Relaxed structures: Sc3Al on amorphous HfO2

The learned potential PET-MAD made the oxide and the electrode by melting and quenching. DFT then relaxed the atoms toward forces of 0.1 eV/Å.

A periodic stack of oxide and electrode (Al13Hf42O84Sc40), relaxed in r2SCAN:
179
Lattice="10.5 0 0 0 10.5 0 0 0 25.8514" pbc="T T T"
Hf 8.455 0.551 0.122
Hf 3.68 5.243 0.071
Hf 5.13 0.147 0.227
O 10.249 9.898 0.195
Hf 6.666 6.475 0.905
O 7.031 9.838 0.92
O 1.065 2.068 1.058
O 0.222 7.66 1.345
O 0.16 4.416 1.618
O 5.26 5.351 1.578
O 2.866 6.658 1.581
O 4.535 9.213 1.552
O 3.062 4.056 1.677
O 5.423 1.184 1.944
O 1.779 10.045 1.908
O 9.144 0.825 2.031
O 8.581 6.296 2.17
Hf 10.311 9.55 2.376
Hf 2.962 8.403 2.515
O 6.421 7.558 2.57
Hf 1.524 3.166 2.711
Hf 0.127 6.09 2.689
Hf 6.31 9.54 2.876
Hf 3.864 5.375 3.191
O 8.485 8.946 3.199
Hf 4.537 1.778 3.612
O 1.044 8.094 3.64
O 2.613 1.848 3.676
Hf 8.701 1.862 3.749
O 5.001 3.721 3.691
O 1.832 5.035 3.743
O 3.944 7.383 3.943
Hf 8 7.024 3.988
O 7.178 0.532 4.139
O 4.663 10.238 4.1
O 0.037 2.817 4.245
O 10.249 0.028 4.279
O 7.706 3.446 4.305
O 9.627 5.64 4.409
O 6.571 5.904 4.835
O 6.626 8.601 4.985
O 4.068 5.271 5.328
O 9.253 7.973 5.431
Hf 8.462 9.823 5.387
Hf 6.002 4.031 5.55
O 5.11 1.996 5.686
Hf 9.419 4.028 5.724
Hf 0.727 8.558 5.659
O 8.927 1.613 5.785
Hf 5.164 7.029 5.804
Hf 0.642 1.306 5.923
O 2.019 10.11 6.024
Hf 5.418 10.442 6.003
Hf 2.246 4.96 6.257
O 1.583 6.928 6.339
O 2.055 2.895 6.468
O 10.062 10.031 6.738
O 4.651 8.746 6.783
O 7.757 3.89 6.896
O 7.203 10.339 6.96
O 0.196 4.863 7.156
Sc 3.784 2.417 7.566
Sc 7.875 1.799 7.702
Sc 2.977 9.524 7.768
Sc 7.229 5.335 8.333
Sc 0.666 3.208 8.447
Sc 0.852 6.56 8.368
Sc 6.519 8.589 8.412
Sc 10.185 10.227 8.741
Sc 4.172 5.644 8.891
Al 4.976 0.527 9.193
Al 2.121 0.962 9.757
Sc 5.973 3.127 10.21
Al 2.948 3.414 10.311
Sc 9.002 7.768 10.42
Al 9.006 2.267 10.464
Sc 1.69 8.802 10.574
Sc 7.237 0.016 10.922
Sc 4.693 8.63 10.887
Sc 6.263 6.032 11.28
Sc 2.139 5.991 11.509
Al 10.009 10.196 11.638
Sc 4.093 1.189 11.847
Sc 9.352 4.992 11.958
Sc 0.974 2.233 12.317
Al 0.232 7.744 12.895
Sc 7.017 2.361 13.006
Sc 4.287 4.175 12.998
Sc 7.367 8.133 13.054
Sc 2.078 9.878 13.53
Sc 4.083 7.462 13.615
Al 5.576 10.287 13.801
Al 6.903 5.076 14.108
Sc 9.008 10.494 14.222
Sc 1.412 4.948 14.382
Sc 9.433 3.411 14.88
Sc 3.451 1.838 15.035
Sc 9.207 6.746 14.975
Al 0.729 1.153 15.337
Sc 6.084 7.142 15.876
Sc 1.974 7.693 15.879
Al 4.082 9.556 15.93
Sc 6.226 2.602 16.187
Sc 3.982 4.876 16.23
Sc 6.915 9.939 16.305
Al 7.827 4.841 16.695
Al 1.426 3.172 16.804
Sc 9.939 9.162 16.896
Sc 9.057 1.543 17.354
Sc 0.07 5.599 17.542
O 6.841 1.163 17.558
Sc 1.974 0.298 17.799
Al 8.052 7.244 17.874
Sc 4.515 7.968 18.32
Hf 3.905 2.906 18.84
O 8.519 10.33 18.909
Sc 6.328 5.243 18.98
Hf 6.494 0.19 19.313
O 4.744 1.206 19.506
O 2.333 1.576 19.515
O 0.069 5.027 19.555
O 7.429 7.135 19.685
Hf 0.929 3.208 19.76
O 2.767 4.196 19.931
O 4.941 6.61 19.889
Hf 10.13 10.367 20.02
O 5.148 9.263 20.165
O 1.682 9.726 20.231
O 5.298 3.889 20.345
O 7.891 4.586 20.409
Hf 9.181 6.22 20.424
O 9.982 1.902 20.474
Hf 3.436 0.136 20.787
O 9.935 8.295 20.863
O 6.872 1.279 21
Hf 3.875 5.369 21.119
Hf 6.222 7.736 21.233
Hf 6.893 3.263 21.505
O 2.17 6.327 21.613
Hf 1.446 8.173 21.569
O 1.081 3.318 21.931
O 7.206 9.401 21.895
O 10.047 0.011 22.14
O 3.173 8.983 22.24
O 3.338 1.307 22.326
O 10.228 5.915 22.256
O 7.944 7.001 22.28
O 4.896 6.913 22.502
Hf 10.147 1.999 22.637
O 3.446 4.343 22.769
Hf 9.049 8.78 22.862
O 8.118 2.127 23.005
Hf 6.71 0.511 23.071
O 5.626 2.416 23.094
O 7.22 4.524 23.081
Hf 1.381 4.972 23.152
O 0.6 8.414 23.318
O 9.921 3.841 23.73
Hf 3.688 2.619 23.799
Hf 8.806 5.729 23.774
Hf 3.989 8.055 24.007
O 8.271 10.197 24.1
O 5.268 9.703 24.155
O 0.593 1.548 24.414
O 2.565 6.513 24.493
O 9.106 7.603 24.579
Hf 6.927 3.353 24.715
O 2.147 3.834 24.857
O 0.214 5.662 24.963
O 4.954 3.825 25.141
O 6.576 1.32 25.157
Hf 0.69 7.648 25.233
O 2.405 9.016 25.224
O 3.488 1.183 25.363
O 5.111 6.931 25.399
O 7.649 5.158 25.5
Hf 0.132 3.445 25.642
Hf 1.61 0.378 25.815
O 8.706 2.596 25.787

A periodic stack of oxide and electrode (Al13Hf42O84Sc40), relaxed in r2SCAN:
179
Lattice="10.5 0 0 0 10.5 0 0 0 24.8998" pbc="T T T"
O 0.64 1.058 0.14
O 6.504 8.944 0.108
Hf 7.233 0.313 0.163
O 4.659 1.137 0.264
O 9.184 8.06 0.374
O 7.114 2.268 0.577
O 0.817 5.819 0.824
Hf 2.323 7.337 0.888
O 3.883 3.232 1.377
O 3.517 9.091 1.418
O 8.745 0.103 1.545
O 9.576 3.381 1.618
O 6.032 4.257 1.699
O 3.995 6.551 1.686
O 6.765 6.831 1.686
Hf 5.371 8.385 1.794
O 2.412 0.862 1.971
Hf 10.475 1.484 1.957
O 6.06 10.389 2.11
Hf 9.788 8.494 2.329
Hf 4.396 1.43 2.37
Hf 7.564 3.204 2.463
O 1.358 7.95 2.58
Hf 4.224 4.779 2.67
Hf 10.473 4.862 2.684
O 9.362 6.515 2.665
O 0.241 10.265 2.994
O 2.022 5.119 3.156
O 8.097 8.641 3.335
O 6.204 2.018 3.447
O 8.812 1.722 3.486
Hf 2.198 9.812 3.489
Hf 7.572 0.098 3.594
O 0.78 2.612 3.616
O 8.281 4.598 3.718
Hf 7.336 6.645 3.674
O 5.704 8.165 3.772
O 3.79 2.989 3.887
O 4.005 0.206 3.97
O 5.539 5.464 4.032
O 10.462 7.995 4.635
O 3.032 8.309 4.614
Hf 1.636 6.818 4.653
O 0.221 5.036 4.921
Hf 2.123 3.648 4.978
O 6.379 0.117 5.231
Hf 10.204 1.427 5.152
O 8.986 10.274 5.277
O 1.341 10.438 5.31
O 3.042 5.435 5.434
Hf 5.123 1.884 5.458
Hf 4.837 9.108 5.458
O 7.537 6.365 5.659
O 6.353 3.573 5.914
Hf 8.754 4.701 5.949
Hf 5.011 5.18 6.083
O 8.981 2.654 6.231
O 1.134 2.474 6.324
O 3.722 3.197 6.392
O 4.961 7.198 6.441
Hf 10.48 8.987 6.375
O 4.064 0.336 6.484
O 1.49 7.324 6.635
Sc 7.663 10.451 6.903
Sc 2.128 0.778 7.117
Sc 7.023 7.402 7.425
Sc 6.83 3.031 7.862
Sc 3.421 7.581 7.873
Sc 0.556 6.164 8.009
Sc 10.054 2.456 8.122
Sc 4.878 0.103 8.431
Sc 3.719 3.251 8.437
Al 8.595 5.126 8.775
Sc 9.269 8.805 9.299
Al 1.642 9.481 9.377
Al 7.695 0.884 9.673
Al 2.835 5.513 9.707
Sc 5.779 5.471 9.702
Sc 2.61 1.446 10.441
Al 5.46 2.147 10.506
Al 0.976 7.194 10.557
Sc 0.587 4.151 10.7
Sc 6.526 8.916 10.826
Sc 7.97 3.455 11.011
Sc 10.143 1.029 11.153
Sc 8.696 6.393 11.388
Sc 3.769 7.575 11.354
Sc 3.913 4.124 12.069
Al 8.973 9.05 12.25
Sc 1.413 9.289 12.464
Sc 4.283 0.288 12.786
Sc 7.241 1.161 12.772
Sc 1.289 6.042 13.16
Sc 1.759 2.341 13.46
Sc 6.354 5.301 13.731
Sc 9.412 3.743 13.869
Sc 6.7 8.943 14.151
Sc 9.908 0.141 14.353
Sc 3.888 8.055 14.418
Al 4.664 2.773 14.571
Sc 9.07 7.109 14.674
Al 2.417 10.428 15.02
Sc 3.444 5.306 15.198
Al 7.28 2.112 15.508
Al 1.22 7.868 15.564
Al 7.979 4.7 16.141
Sc 4.903 0.432 16.296
Al 9.907 2.166 16.361
Sc 2.256 2.62 16.545
Sc 0.344 5.073 16.536
Sc 6.484 7.073 16.842
Sc 8.206 10.081 16.823
Sc 5.405 3.743 17.297
Sc 0.782 10.227 17.258
Sc 3.367 8.015 17.611
Sc 9.562 7.479 17.928
O 9.636 9.513 18.335
O 4.269 10.069 18.303
O 5.253 7.622 18.431
O 0.135 5.669 18.515
Hf 7.476 1.858 18.616
O 2.197 2.878 18.622
O 5.283 2.268 18.809
O 9.194 3.25 18.763
Hf 3.357 1.259 19.039
O 7.708 6.857 18.999
Hf 6.072 9.511 18.983
Hf 7.922 4.774 19.066
O 1.411 0.362 19.232
O 5.71 4.85 19.199
O 3.024 6.585 19.229
Hf 0.31 2.266 19.277
Hf 1.194 6.437 20.046
Hf 4.872 6.532 20.088
O 9.954 7.615 20.093
O 6.654 0.577 20.194
O 9.429 0.998 20.282
Hf 0.027 9.618 20.27
O 7.38 3.144 20.508
Hf 5.321 3.276 20.648
O 1.728 8.388 20.728
O 6.201 8.339 20.833
O 3.695 2.126 20.932
Hf 8.093 7.344 20.973
O 8.702 5.391 21.065
O 0.932 2.415 21.241
O 3.958 4.733 21.226
O 8.777 9.369 21.469
Hf 7.882 0.965 21.727
O 1.394 5.238 21.666
O 6.234 5.777 21.66
O 4.047 7.427 21.87
Hf 2.482 3.367 22.132
O 0.63 10.088 22.395
Hf 7.735 4.252 22.485
O 8.895 2.604 22.628
O 6.074 2.889 22.608
Hf 2.226 8.322 22.654
O 0.248 7.39 22.81
Hf 5.595 8.801 22.894
O 6.508 0.089 23.02
Hf 4.567 5.716 23.045
O 7.784 7.818 23.03
Hf 0.217 1.642 23.114
O 2.389 1.58 23.305
O 3.744 9.558 23.349
Hf 9.633 8.933 23.456
O 0.846 3.585 23.595
O 8.913 0.353 23.709
O 3.772 4.012 23.725
Hf 0.464 5.507 23.719
O 2.586 6.575 23.845
O 8.914 5.391 23.891
O 6.393 4.919 24.086
O 5.392 7.171 24.129
O 1.518 8.945 24.635
Hf 7.431 6.724 24.715
Hf 2.704 0.294 24.782
Hf 5.336 3.183 24.8

A periodic stack of oxide and electrode (Al13Hf42O84Sc40), relaxed in r2SCAN:
179
Lattice="10.5 0 0 0 10.5 0 0 0 24.9202" pbc="T T T"
Hf 8.379 7.131 0.02
Hf 2.722 10.339 0.036
O 0.905 0.857 0.307
Hf 0.966 4.748 0.567
O 7.552 3.061 0.784
Hf 6.067 9.575 0.756
O 10.022 6.558 0.995
O 4.502 2.925 1.338
O 7.428 5.732 1.283
O 1.989 6.525 1.34
O 10.091 3.46 1.392
O 4.27 0.249 1.487
O 4.546 6.308 1.452
O 7.522 8.188 1.59
O 9.802 9.617 1.652
Hf 10.151 1.307 1.821
Hf 6.281 1.9 1.842
Hf 0.727 8.145 1.917
O 2.038 9.692 1.862
O 2.232 4.174 2.115
O 7.147 0.104 2.252
Hf 8.464 4.324 2.338
O 5.219 8.586 2.387
Hf 6.237 6.787 2.622
O 1.284 1.725 2.745
Hf 3.112 5.871 3.048
Hf 3.223 2.557 3.058
Hf 3.629 9.59 3.083
O 7.936 2.557 3.208
Hf 8.476 9.337 3.266
O 2.436 7.92 3.499
O 5.176 1.759 3.582
O 9.679 0.585 3.714
O 10.235 8.085 3.742
O 7.001 5.096 3.791
O 9.64 5.161 3.777
O 4.112 4.189 3.854
O 7.481 7.708 4.139
O 2.953 0.658 4.219
O 4.794 6.544 4.246
O 1.793 5.75 4.604
Hf 0.925 1.123 4.761
O 2.033 2.984 4.911
O 4.744 9.479 4.923
O 7.591 10.474 4.917
Hf 5.752 0.761 5.232
Hf 8.572 2.096 5.17
Hf 0.429 4.324 5.23
Hf 5.53 4.548 5.188
Hf 8.384 6.206 5.287
Hf 1.152 7.681 5.322
O 1.209 9.741 5.592
O 6.518 2.804 5.654
O 8.881 4.04 5.981
Hf 5.049 7.773 5.998
O 6.423 6.121 6.224
O 10.346 6.247 6.192
Sc 3.117 10.175 6.271
O 9.679 0.842 6.388
O 3.037 7.851 6.351
O 4.329 1.427 6.501
Sc 8.102 9.841 6.833
Hf 2.732 2.691 6.92
O 4.409 4.136 6.9
O 0.872 3.643 7.231
Sc 5.83 2.517 7.694
Sc 0.443 10.287 7.672
Sc 9.896 7.315 7.945
Sc 9.341 4.317 7.988
Sc 6.982 6.835 8.124
Sc 2.826 7.97 8.499
Sc 5.63 9.828 8.758
Sc 4.142 4.933 8.853
Al 2.758 0.528 9.066
Sc 1.395 3.115 9.327
Al 6.947 4.327 9.613
Al 8.427 9.203 9.73
Sc 8.122 1.579 9.818
Al 0.836 5.825 10.004
Al 0.64 8.59 10.534
Sc 4.571 2.212 10.565
Sc 8.577 6.594 10.895
Sc 5.574 7.188 10.976
Sc 9.733 3.884 11.314
Al 2.815 6.738 11.308
Sc 3.406 9.494 11.354
Sc 0.84 1.12 11.546
Sc 6.418 10.222 11.755
Sc 2.334 4.044 12.273
Sc 6.497 4.236 12.324
Al 8.588 1.747 12.754
Sc 9.166 9.434 12.76
Sc 0.372 6.619 12.995
Al 3.459 1.349 13.153
Sc 7.315 7.061 13.764
Sc 1.726 9.431 13.88
Sc 3.69 6.452 13.976
Sc 6.175 1.753 14.215
Sc 8.838 4.104 14.426
Sc 4.688 9.452 14.429
Sc 1.097 2.286 14.66
Al 6.133 4.81 15.121
Al 7.444 9.497 15.244
Al 9.111 1.021 15.355
Al 0.936 5.161 15.457
Sc 10.105 8.381 15.466
Al 3.829 1.499 15.889
Sc 3.551 4.397 16.587
Sc 5.625 7.132 16.761
Sc 2.314 7.326 16.815
Sc 8.782 6.053 16.877
Sc 6.732 2.641 16.991
Sc 1.719 10.431 17.044
Sc 5.674 10.281 17.328
Sc 9.694 3.085 17.428
O 4.027 6.231 17.631
Sc 8.755 10.359 18.129
O 7.108 6.494 18.188
O 5.314 8.641 18.469
O 0.358 10.318 18.538
O 3.048 4.015 18.635
O 9.484 5.006 18.582
O 5.901 3.348 18.701
Hf 4.104 2.193 18.83
O 1.66 6.58 18.764
O 0.502 2.698 18.999
Hf 0.557 8.273 19.202
O 9.007 8.518 19.207
Hf 0.948 4.678 19.3
Hf 7.405 4.697 19.293
Hf 7.07 8.128 19.504
Hf 3.786 5.908 19.63
Hf 3.632 9.508 19.601
O 2.663 1.035 19.843
O 8.918 1.017 19.843
Hf 0.416 1.022 20.177
Hf 6.994 1.764 20.205
O 5.509 5.32 20.395
O 4.253 7.693 20.504
O 1.713 9.307 20.572
O 4.961 1.884 20.661
O 2.379 5.17 20.822
O 7.898 6.17 20.841
O 7.415 3.578 21.039
O 10.48 4.571 21.115
O 0.235 7.38 21.094
O 6.82 8.711 21.447
O 4.241 10.045 21.57
O 1.245 2.185 21.753
Hf 3.328 1.365 21.904
O 10.134 10.413 21.969
O 7.269 0.959 22.127
Hf 9.565 6.101 22.063
Hf 6.437 5.183 22.235
O 3.495 3.354 22.342
Hf 1.603 4.212 22.439
Hf 4.907 8.332 22.369
Hf 1.136 8.628 22.543
O 2.895 7.623 22.72
Hf 8.261 9.754 22.698
O 1.963 10.487 22.997
O 5.221 6.465 23.18
O 9.352 2.919 23.266
O 9.543 8.048 23.278
O 8.008 5.791 23.445
Hf 0.172 1.451 23.455
O 5.962 3.609 23.485
O 0.472 5.56 23.53
Hf 7.576 2.242 23.801
O 3.747 1.405 23.961
O 7.087 8.745 24.076
O 8.892 0.572 24.203
O 1.425 3.142 24.233
Hf 4.116 3.346 24.308
O 2.938 5.063 24.269
O 4.378 8.884 24.464
Hf 3.322 6.995 24.699
O 1.639 8.463 24.669
O 6.305 0.957 24.898

A periodic stack of oxide and electrode (Al13Hf42O84Sc40), relaxed in r2SCAN:
179
Lattice="10.5 0 0 0 10.5 0 0 0 25.0845" pbc="T T T"
O 9.493 0.554 0.119
O 9.023 8.653 0.125
O 4.685 0.511 0.33
Hf 5.711 4.676 0.436
Hf 3.192 1.952 0.595
Hf 7.521 7.338 0.657
Hf 3.706 7.371 0.689
O 1.266 1.407 0.805
O 9.371 6.254 0.955
O 7.211 0 1.182
O 9.223 3.012 1.211
O 1.945 6.394 1.151
O 5.637 8.061 1.303
O 0.755 9.49 1.497
O 4.342 5.746 1.821
O 3.322 9.015 1.791
Hf 7.381 2.069 1.874
O 7.011 5.63 1.851
Hf 9.288 9.756 1.975
O 2.819 3.326 2.131
Hf 5.234 9.971 2.051
O 5.628 3.408 2.158
Hf 9.095 4.745 2.246
O 3.521 0.931 2.576
O 8.141 8.21 2.633
Hf 2.542 5.152 2.926
Hf 1.982 10.149 3.03
O 8.883 0.855 3.083
O 6.076 1.13 3.235
O 0.352 4.723 3.153
O 7.879 3.373 3.306
Hf 5.582 5.342 3.479
Hf 4.309 2.658 3.607
O 0.003 9.315 3.853
O 5.395 9.261 4.01
O 8.503 5.637 4.056
O 3.836 6.245 4.318
O 1.206 1.081 4.43
Hf 8.031 7.641 4.523
O 2.712 8.975 4.47
O 1.435 6.284 4.72
O 6.235 6.923 4.826
O 2.88 3.704 4.888
O 5.729 3.848 4.921
Hf 9.714 0.49 5.018
Hf 6.206 0.253 5.236
O 9.911 3.071 5.215
Hf 10.222 5.248 5.157
O 4.58 1.44 5.337
Hf 7.752 3.502 5.322
Hf 4.485 7.974 5.442
Hf 1.039 8.207 5.384
O 8.098 9.454 5.482
O 7.912 1.498 5.646
O 9.7 7.247 5.685
Hf 1.297 2.616 5.818
Hf 2.874 5.47 6.192
O 8.586 4.865 6.533
O 5.361 9.402 6.591
O 0.225 9.608 6.568
O 0.993 4.576 6.674
O 2.519 7.63 6.701
Sc 4.863 2.854 6.755
O 4.616 6.245 6.888
Sc 8.965 9.012 7.603
Sc 8.637 1.784 7.762
Sc 1.001 0.399 7.953
Sc 7.923 5.198 8.362
Sc 5.527 10.324 8.386
Sc 0.92 4.512 8.717
Sc 4.625 5.34 8.701
Sc 2.359 7.492 8.815
Sc 3.21 2.344 9.345
Sc 6.412 2.686 9.549
Al 3.167 9.864 9.941
Al 0.043 2.007 10.184
Sc 8.976 7.364 10.395
Al 0.502 9.457 10.36
Sc 8.295 0.071 10.572
Sc 5.74 8.028 10.569
Al 6.562 5.269 11.064
Al 3.713 6.128 11.248
Al 5.103 0.539 11.303
Sc 9.118 4.184 11.309
Sc 1.618 4.033 11.621
Sc 2.062 0.999 12.045
Sc 1.057 7.038 11.975
Sc 4.407 3.413 12.223
Sc 3.539 8.816 12.715
Sc 6.947 2.171 12.816
Sc 9.988 9.442 13.207
Sc 9.896 1.975 13.391
Sc 8.64 6.655 13.355
Sc 6.766 9.329 13.379
Sc 5.514 6.344 13.617
Al 2.908 5.326 13.892
Al 4.554 0.892 14.068
Al 0.229 4.78 14.141
Al 2.092 2.801 14.39
Sc 1.927 0.046 15.036
Sc 7.871 4.148 15.022
Sc 1.526 7.486 15.009
Sc 4.727 3.469 15.345
Al 4.57 8.921 15.491
Sc 7.699 0.869 15.733
Sc 7.215 7.273 15.896
Al 9.737 6.054 16.281
Al 4.102 6.408 16.294
Sc 10.418 2.289 16.386
Sc 9.895 9.207 16.391
Sc 1.802 4.908 16.776
O 9.218 0.701 17.198
Sc 5.101 0.752 17.341
Sc 2.558 1.91 17.7
Sc 2.495 9.024 17.72
Sc 5.752 4.735 17.936
Sc 5.601 8.028 18.139
O 0.403 8.971 18.379
O 6.767 6.435 18.469
O 3.33 0.22 18.653
Hf 10.479 0.422 18.818
O 1.64 5.263 18.871
Hf 0.151 6.973 19.003
Hf 7.477 1.917 19.119
O 7.125 3.902 19.28
O 3.928 8.297 19.306
O 5.411 1.522 19.443
O 6.272 9.504 19.375
Hf 0.691 3.551 19.513
Hf 3.274 6.358 19.535
O 9.488 2.351 19.558
O 4.522 4.787 19.626
O 2.536 2.637 19.793
O 8.856 7.618 19.846
O 8.656 0.076 19.857
Hf 7.82 5.714 20.11
O 9.867 5.231 20.261
Hf 4.459 10.109 20.265
O 1.553 7.283 20.514
Hf 4.391 3.043 20.576
O 0.765 0.673 20.685
Hf 7.633 8.993 20.789
O 7.426 1.907 21.227
O 6.868 7.049 21.343
Hf 9.45 1.312 21.545
O 0.479 3.123 21.59
O 3.99 6.666 21.653
O 3.034 9.554 21.713
O 4.155 1.22 21.777
O 7.861 4.593 21.923
O 5.689 9.286 21.867
Hf 2.061 1.642 22.082
O 5.218 3.855 22.323
Hf 2.381 7.735 22.284
O 8.638 10.008 22.34
Hf 9.779 4.705 22.389
Hf 6.919 2.901 22.93
O 9.838 6.581 22.957
Hf 5.645 7.162 22.972
O 0.344 0.977 23.173
O 8.981 2.636 23.206
Hf 3.301 4.392 23.268
O 1.934 5.884 23.295
Hf 4.608 10.325 23.386
O 6.416 0.931 23.509
O 2.704 0.466 23.929
O 2.002 2.922 23.874
O 4.03 8.344 23.886
O 1.27 8.334 23.981
O 6.7 8.569 24.099
Hf 7.861 10.177 24.215
O 4.457 5.916 24.286
O 6.878 6.024 24.318
O 10.454 4.509 24.366
Hf 10.426 2.535 24.744
Hf 0.366 6.521 24.666
Hf 0.92 10.183 24.663
O 4.25 3.417 24.808
O 6.941 3.132 25.02

A periodic stack of oxide and electrode (Al13Hf42O84Sc40), relaxed in r2SCAN:
179
Lattice="10.5 0 0 0 10.5 0 0 0 25.9945" pbc="T T T"
Hf 6.859 7.306 0.033
Hf 1.142 1.478 0.099
Hf 5.837 4.189 0.071
O 7.668 5.41 0.378
O 9.649 1.989 0.646
Hf 10.221 8.636 0.621
Hf 7.61 1.21 0.66
O 1.014 10.16 1
O 5.547 2.422 1.064
O 6.15 10.454 1.419
O 1.294 7.727 1.526
O 3.773 9.633 1.64
O 8.806 9.853 1.588
O 2.03 5.251 1.749
O 1.345 2.182 2.03
O 9.559 4.629 2.018
O 6.798 7.489 1.965
O 5.86 4.79 2.091
O 9.434 7.222 2.133
O 7.795 2.414 2.27
Hf 9.832 2.735 2.613
Hf 7.688 5.55 2.601
Hf 2.125 9.21 2.698
Hf 0.617 6.133 2.799
O 4.035 1.448 3.041
Hf 5.675 2.951 3.017
Hf 8.169 8.634 3.108
Hf 5.191 10.317 3.228
Hf 2.339 2.263 3.826
O 0.907 3.828 3.818
O 1.409 0.259 3.851
O 1.468 7.643 4.013
O 3.768 9.152 4.116
O 7.405 4.169 4.164
O 7.731 6.786 4.216
O 6.258 1.491 4.322
O 4.013 3.608 4.256
O 6.75 9.447 4.259
O 9.328 1.878 4.388
O 9.522 9.126 4.564
O 10.163 5.861 4.728
Hf 10.463 0.43 5.36
Hf 7.554 2.246 5.693
O 1.291 2.09 5.75
Hf 0.41 4.205 5.791
Hf 7.958 5.514 5.846
Hf 0.269 7.628 5.767
Hf 3.771 8.257 5.916
O 4.546 6.366 6.042
Hf 4.344 4.396 6.09
Hf 7.583 9.034 6.278
O 8.572 0.438 6.401
O 9.011 3.697 6.439
O 2.334 4.485 6.433
O 6.359 3.93 6.459
O 8.855 7.479 6.581
O 5.615 8.764 6.608
O 2.074 7.542 6.689
O 0.509 9.542 6.65
O 6.439 1.381 7.273
Sc 2.204 2.538 7.63
Sc 5.742 6.729 7.744
Sc 5.037 10.476 7.915
Sc 1.888 5.931 7.977
Sc 1.736 9.36 8.251
Sc 6.139 3.113 8.459
Sc 8.122 0.674 8.569
Sc 9.454 3.876 8.561
Sc 9.145 6.975 8.595
Al 4.102 4.841 9.391
Al 7.051 8.679 9.444
Al 0.489 1.426 9.838
Sc 3.672 2.015 10.236
Al 0.961 7.473 10.215
Sc 3.958 7.699 10.214
Sc 6.767 5.854 10.624
Sc 1.395 4.21 10.713
Sc 8.288 2.709 11.133
Sc 9.414 9.494 11.138
Sc 5.897 10.488 11.183
Al 9.565 5.725 11.332
Sc 2.157 9.935 11.604
Al 5.662 2.487 12.418
Sc 4.248 5.004 12.352
Al 0.076 1.408 12.515
Sc 1.573 6.815 12.878
Sc 2.756 2.615 13.01
Sc 5.233 7.809 13.008
Sc 8.439 7.395 13.561
Sc 7.756 0.819 13.723
Sc 7.219 4.586 13.652
Sc 10.329 4.199 13.784
Sc 4.223 0.094 13.925
Sc 0.282 9.402 14.2
Sc 1.295 1.652 15.234
Al 5.391 6.089 15.284
Sc 5.232 2.897 15.427
Sc 2.751 4.916 15.446
Sc 3.155 8.066 15.449
Al 0.155 6.757 15.548
Sc 6.396 8.899 15.819
Al 8.426 2.912 15.888
Al 9.245 0.398 16.069
Al 4.109 0.159 16.748
Al 0.263 4.194 16.745
Sc 7.933 5.677 16.681
Sc 1.34 9.924 17.23
Sc 6.819 1.072 17.54
Sc 9.063 8.55 17.474
Sc 2.635 2.512 17.919
Sc 1.49 6.859 18.039
Sc 4.764 5.255 18.276
Sc 9.928 1.869 18.421
O 6.888 5.343 18.442
O 1.122 8.795 19.026
O 4.906 6.98 19.422
Hf 6.953 7.318 19.393
O 6.859 1.441 19.633
O 3.607 1.645 19.643
O 8.729 8.501 19.581
O 9.234 3.428 19.736
O 0.271 6.403 19.665
Hf 7.212 3.781 19.833
Hf 0.526 4.405 19.824
O 10.118 0.432 19.885
O 5.082 3.977 19.952
Hf 1.812 0.367 20.145
O 6.231 9.187 20.296
Hf 10.428 8.159 20.638
O 3.575 9.78 20.627
Hf 8.224 10.439 20.634
Hf 5.14 0.614 20.652
O 2.575 5.32 20.687
O 7.413 5.858 20.843
Hf 3.364 3.336 20.874
Hf 4.448 8.012 21.096
O 1.888 1.671 21.652
O 0.992 9.573 21.652
O 7.203 3.463 21.854
O 0.497 4.105 21.909
O 8.973 1.364 21.978
O 4.534 1.937 22.082
O 6.739 0.442 22.174
O 8.709 8.99 22.162
O 0.194 6.886 22.325
O 2.812 7.767 22.419
Hf 1.948 5.7 22.491
O 4.926 6.298 22.456
Hf 0.145 2.175 22.583
Hf 6.732 5.35 22.677
O 5.263 8.847 22.746
O 2.929 3.912 22.936
Hf 7.435 2.085 23.434
Hf 1.622 9.437 23.53
Hf 7.129 9.371 23.478
O 7.285 7.226 23.576
O 8.495 5.13 23.827
O 5.797 3.795 23.909
Hf 9.415 6.957 23.891
Hf 4.091 2.602 23.999
O 9.352 2.772 23.977
O 0.876 0.775 24.073
Hf 4.316 7.499 24.08
O 2.647 6.305 24.425
O 5.526 1.176 24.561
O 0.376 8.463 24.627
O 7.928 0.364 24.672
O 3.289 9.259 24.686
O 5.771 8.837 25.21
O 10.473 5.856 25.302
O 0.915 3.458 25.433
O 5.289 6.212 25.39
O 8.585 8.135 25.422
O 3.102 1.387 25.472
O 7.48 2.965 25.505
Hf 9.307 4.109 25.474
O 3.804 3.965 25.628
Hf 2.093 5.002 25.845
Hf 4.533 10.449 25.89
